Relaxed crystal structures

Y2BiNiO6 (Fmmm), relaxed in r2SCAN+U+rVV10:
{"group": "Fmmm", "cell": {"a": 7.623, "b": 7.863, "c": 16.997}, "sites": [["Y", "8e", 0.25, 0.25, 0], ["Y", "8i", 0, 0, 0.1495], ["Bi", "8i", 0, 0, 0.3614], ["Ni", "8f", 0.25, 0.25, 0.25], ["O", "8c", 0, 0.25, 0.25], ["O", "8d", 0.25, 0, 0.25], ["O", "16m", 0, 0.2497, 0.4179], ["O", "16n", 0.2493, 0, 0.4212]]}

Y2BiNiO6 (P-1), relaxed in r2SCAN+U+rVV10:
{"group": "P-1", "cell": {"a": 5.485, "b": 5.821, "c": 7.967, "alpha": 89.72, "beta": 90.94, "gamma": 89.58}, "sites": [["Y", "2i", 0.9831, 0.066, 0.2617], ["Y", "2i", 0.5272, 0.5726, 0.2581], ["Ni", "1d", 0.5, 0, 0], ["Ni", "1g", 0, 0.5, 0.5], ["Bi", "1c", 0, 0.5, 0], ["Bi", "1f", 0.5, 0, 0.5], ["O", "2i", 0.1459, 0.4336, 0.244], ["O", "2i", 0.355, 0.9321, 0.227], ["O", "2i", 0.6979, 0.3023, 0.0814], ["O", "2i", 0.1954, 0.2029, 0.9177], ["O", "2i", 0.6928, 0.335, 0.44], ["O", "2i", 0.1526, 0.1947, 0.5595]]}

Y2BiNiO6 (P1), relaxed in r2SCAN+U+rVV10:
{"group": "P1", "cell": {"a": 5.457, "b": 5.861, "c": 7.898, "alpha": 89.37, "beta": 90.36, "gamma": 90.42}, "sites": [["Bi", "1a", 0.99, 0.06, 0.27], ["Y", "1a", 0.0072, 0.9527, 0.7508], ["Y", "1a", 0.5146, 0.5926, 0.2722], ["Y", "1a", 0.4633, 0.4544, 0.7472], ["Ni", "1a", 0.4913, 0.0259, 0.0049], ["Ni", "1a", -0.0128, 0.5178, 0.5127], ["Bi", "1a", -0.015, 0.5149, 0.0082], ["Y", "1a", 0.4949, 0.0275, 0.5126], ["O", "1a", 0.123, 0.4845, 0.2554], ["O", "1a", 0.8504, 0.5841, 0.7622], ["O", "1a", 0.3674, 0.9596, 0.2438], ["O", "1a", 0.626, 0.0834, 0.7728], ["O", "1a", 0.6511, 0.3523, 0.0667], ["O", "1a", 0.2829, 0.7233, 0.9287], ["O", "1a", 0.1788, 0.224, 0.9285], ["O", "1a", 0.7966, 0.8193, 0.0816], ["O", "1a", 0.6562, 0.3668, 0.4675], ["O", "1a", 0.2937, 0.7067, 0.5695], ["O", "1a", 0.1548, 0.2109, 0.5678], ["O", "1a", 0.8224, 0.8229, 0.4522]]}

Y2BiNiO6 (P1), relaxed in r2SCAN+U+rVV10:
{"group": "P1", "cell": {"a": 5.444, "b": 13.958, "c": 11.667, "alpha": 69.38, "beta": 81.66, "gamma": 79.21}, "sites": [["Bi", "1a", 0, 0, 0], ["Ni", "1a", 0.4379, 0.1046, 0.0167], ["Ni", "1a", 0.8772, 0.2237, 0.0059], ["Bi", "1a", 0.3156, 0.3338, -0.0002], ["Ni", "1a", 0.7721, 0.4487, -0.0056], ["Ni", "1a", 0.2373, 0.5558, -0.0009], ["Bi", "1a", 0.6922, 0.6704, -0.0061], ["Ni", "1a", 0.1256, 0.7815, -0.0146], ["Ni", "1a", 0.5578, 0.8952, -0.0142], ["O", "1a", 0.6907, 0.0318, 0.8922], ["O", "1a", 0.1316, 0.1404, 0.9082], ["O", "1a", 0.5661, 0.2351, 0.9238], ["O", "1a", 0.0073, 0.3651, 0.8977], ["O", "1a", 0.4449, 0.4743, 0.8925], ["O", "1a", 0.9227, 0.5834, 0.8936], ["O", "1a", 0.3703, 0.693, 0.8922], ["O", "1a", 0.8162, 0.8139, 0.8861], ["O", "1a", 0.2355, 0.9317, 0.8793], ["O", "1a", 0.3155, 0.9667, 0.1048], ["O", "1a", 0.8689, 0.8592, 0.0912], ["O", "1a", 0.4286, 0.7591, 0.0813], ["O", "1a", 1.004, 0.6407, 0.0979], ["O", "1a", 0.5608, 0.5317, 0.0995], ["O", "1a", 0.0896, 0.4216, 0.1025], ["O", "1a", 0.6394, 0.3129, 0.1], ["O", "1a", 0.1768, 0.1904, 0.111], ["O", "1a", 0.7628, 0.0642, 0.1234], ["Bi", "1a", 0.7574, 0.3565, 0.7182], ["Y", "1a", 0.1564, 0.5473, 0.7211], ["Bi", "1a", 0.557, 0.7543, 0.6993], ["Y", "1a", 0.9748, 0.9531, 0.7289], ["Y", "1a", 0.357, 0.1431, 0.7222], ["Y", "1a", 0.2296, 0.6667, 0.2672], ["Y", "1a", 0.8411, 0.4685, 0.2682], ["Bi", "1a", 0.4307, 0.2628, 0.2909], ["Y", "1a", 0.0021, 0.0619, 0.2702], ["Y", "1a", 0.63, 0.8752, 0.2722], ["Y", "1a", 0.4889, 0.0072, 0.4995], ["Y", "1a", 0.8696, 0.2145, 0.5129], ["Y", "1a", 0.286, 0.414, 0.4962], ["Y", "1a", 0.7053, 0.6083, 0.4809], ["Y", "1a", 0.116, 0.8008, 0.4795], ["O", "1a", -0.0299, 0.4827, 0.6169], ["O", "1a", 0.4695, 0.4759, 0.615], ["O", "1a", 0.391, 0.6731, 0.6244], ["O", "1a", 0.8912, 0.6839, 0.6124], ["O", "1a", 0.2375, 0.8769, 0.6155], ["O", "1a", 0.1707, 0.0855, 0.6], ["O", "1a", 0.6635, 0.0472, 0.6366], ["O", "1a", 0.5667, 0.2686, 0.6268], ["O", "1a", 0.0659, 0.2745, 0.6321], ["O", "1a", 1.0236, 0.537, 0.3673], ["O", "1a", 0.5235, 0.5466, 0.3606], ["O", "1a", 0.601, 0.3434, 0.3648], ["O", "1a", 0.0993, 0.3309, 0.3828], ["O", "1a", 0.738, 0.1387, 0.3813], ["O", "1a", 0.8082, 0.9294, 0.4024], ["O", "1a", 0.3179, 0.9706, 0.3592], ["O", "1a", 0.4173, 0.7501, 0.3612], ["O", "1a", 0.9207, 0.7449, 0.3575]]}

Y2BiNiO6 (P1), relaxed in r2SCAN+U+rVV10:
{"group": "P1", "cell": {"a": 5.434, "b": 13.95, "c": 11.026, "alpha": 89.34, "beta": 84.68, "gamma": 79.33}, "sites": [["Bi", "1a", 0, 0, 0], ["Ni", "1a", 0.4457, 0.1113, -0.0035], ["Ni", "1a", 0.8944, 0.2248, -0.0113], ["Bi", "1a", 0.3418, 0.3325, -0.0158], ["Ni", "1a", 0.7847, 0.4467, -0.003], ["Ni", "1a", 0.2111, 0.5574, 0.0021], ["Bi", "1a", 0.6513, 0.6714, 0.0152], ["Ni", "1a", 0.1007, 0.7777, 0.0066], ["Ni", "1a", 0.5498, 0.8902, 0.0048], ["O", "1a", 0.3184, 0.0023, 0.0989], ["O", "1a", 0.7599, 0.1124, 0.1044], ["O", "1a", 0.2015, 0.2231, 0.0821], ["O", "1a", 0.6484, 0.338, 0.0886], ["O", "1a", 0.1108, 0.4434, 0.0961], ["O", "1a", 0.5467, 0.5501, 0.1154], ["O", "1a", 0.9693, 0.6689, 0.1203], ["O", "1a", 0.3949, 0.7855, 0.1057], ["O", "1a", 0.8645, 0.8934, 0.1119], ["O", "1a", 0.6816, -0.0027, 0.9018], ["O", "1a", 0.2396, 0.8878, 0.8942], ["O", "1a", 0.7883, 0.7802, 0.9172], ["O", "1a", 0.3464, 0.6656, 0.9098], ["O", "1a", 0.8833, 0.5621, 0.9039], ["O", "1a", 0.4466, 0.454, 0.8818], ["O", "1a", 0.0245, 0.3402, 0.8823], ["O", "1a", 0.5899, 0.2166, 0.8968], ["O", "1a", 0.1469, 0.1035, 0.8912], ["Bi", "1a", 0.9123, 0.1961, 0.2688], ["Y", "1a", 0.3888, 0.4209, 0.257], ["Y", "1a", 0.7679, 0.6023, 0.2911], ["Y", "1a", 0.118, 0.801, 0.283], ["Y", "1a", 0.5374, 0.0015, 0.2702], ["Bi", "1a", 0.0846, 0.8048, 0.7265], ["Y", "1a", 0.5971, 0.5786, 0.7421], ["Y", "1a", 0.2199, 0.3984, 0.7038], ["Bi", "1a", 0.8777, 0.2001, 0.7076], ["Y", "1a", 0.459, 0.9988, 0.7283], ["Y", "1a", -0.0025, -0.0034, 0.4973], ["Y", "1a", 0.4253, 0.1917, 0.5033], ["Y", "1a", 0.5708, 0.8086, 0.4861], ["Y", "1a", 0.7652, 0.4088, 0.5034], ["Y", "1a", 0.2243, 0.5952, 0.4901], ["O", "1a", 0.594, 0.3065, 0.3715], ["O", "1a", 0.5386, 0.5066, 0.3761], ["O", "1a", 0.0489, 0.4856, 0.3694], ["O", "1a", 0.9186, 0.6998, 0.4098], ["O", "1a", 0.4234, 0.7023, 0.3649], ["O", "1a", 0.3031, 0.907, 0.3684], ["O", "1a", 0.8008, 0.902, 0.3768], ["O", "1a", 0.7328, 0.0977, 0.3746], ["O", "1a", 0.2266, 0.1206, 0.3585], ["O", "1a", 0.3955, 0.6945, 0.625], ["O", "1a", 0.4469, 0.4946, 0.6197], ["O", "1a", 0.9368, 0.5155, 0.6295], ["O", "1a", 0.0804, 0.3032, 0.5737], ["O", "1a", 0.5692, 0.2982, 0.6289], ["O", "1a", 0.6919, 0.0949, 0.6291], ["O", "1a", 0.2005, 0.0946, 0.6122], ["O", "1a", 0.2718, 0.901, 0.6242], ["O", "1a", 0.7775, 0.884, 0.6315]]}

Y2BiNiO6 (P21), relaxed in r2SCAN+U+rVV10:
{"group": "P2_1", "cell": {"a": 10.979, "b": 5.772, "c": 9.79, "beta": 125.3}, "sites": [["Bi", "2a", -0.0081, 0.5, 0.7429], ["Y", "2a", 0.5043, 0.4856, 0.7546], ["Ni", "2a", 0.2457, 0.0034, 0.7523], ["Ni", "2a", 0.7498, -0.0089, 0.736], ["Bi", "2a", 0.6176, 0.0358, -0.0026], ["Y", "2a", 0.3984, 0.9216, 0.5079], ["Y", "2a", 0.1181, 0.0635, 0.0055], ["Y", "2a", 0.875, 0.9381, 0.4866], ["O", "2a", 0.1838, 0.4437, 0.9969], ["O", "2a", 0.804, 0.5598, 0.4989], ["O", "2a", 0.7028, 0.4711, 0.0148], ["O", "2a", 0.3013, 0.5602, 0.4952], ["O", "2a", 0.8861, 0.2974, 0.8229], ["O", "2a", 0.1046, 0.7072, 0.6721], ["O", "2a", 0.3387, 0.3261, 0.7933], ["O", "2a", 0.6342, 0.6867, 0.6869], ["O", "2a", 0.0505, 0.1976, 0.6756], ["O", "2a", 0.9419, 0.7985, 0.8252], ["O", "2a", 0.5705, 0.1868, 0.6725], ["O", "2a", 0.4337, 0.8329, 0.7971]]}

Y2BiNiO6 (P21/c), relaxed in r2SCAN+U+rVV10:
{"group": "P2_1/c", "cell": {"a": 11.73, "b": 5.371, "c": 17.398, "beta": 112}, "sites": [["Y", "4e", 0.1078, 0.0364, 0.6479], ["Y", "4e", 0.1393, 0.5123, 0.355], ["Y", "4e", 0.2539, 0.5011, 0.0036], ["Y", "4e", 0.3829, 0.5317, 0.8599], ["Bi", "2a", 0, 0, 0], ["Bi", "2b", 0.5, 0, 0], ["Bi", "4e", 0.3542, -0.0015, 0.1524], ["Ni", "4e", 0.1244, 0.5079, 0.7531], ["Ni", "4e", 0.3732, 0.0029, 0.7544], ["O", "4e", 0.0173, 0.1962, 0.7285], ["O", "4e", 0.0327, 0.6504, 0.6203], ["O", "4e", 0.0788, 0.7204, 0.951], ["O", "4e", 0.157, 0.2116, 0.0489], ["O", "4e", 0.2133, 0.1254, 0.3748], ["O", "4e", 0.2299, 0.6772, 0.2753], ["O", "4e", 0.2662, 0.1781, 0.2311], ["O", "4e", 0.2825, 0.6209, 0.1333], ["O", "4e", 0.325, 0.6686, 0.4537], ["O", "4e", 0.4385, 0.1749, 0.5368], ["O", "4e", 0.463, 0.1425, 0.8784], ["O", "4e", 0.4733, 0.671, 0.771]]}
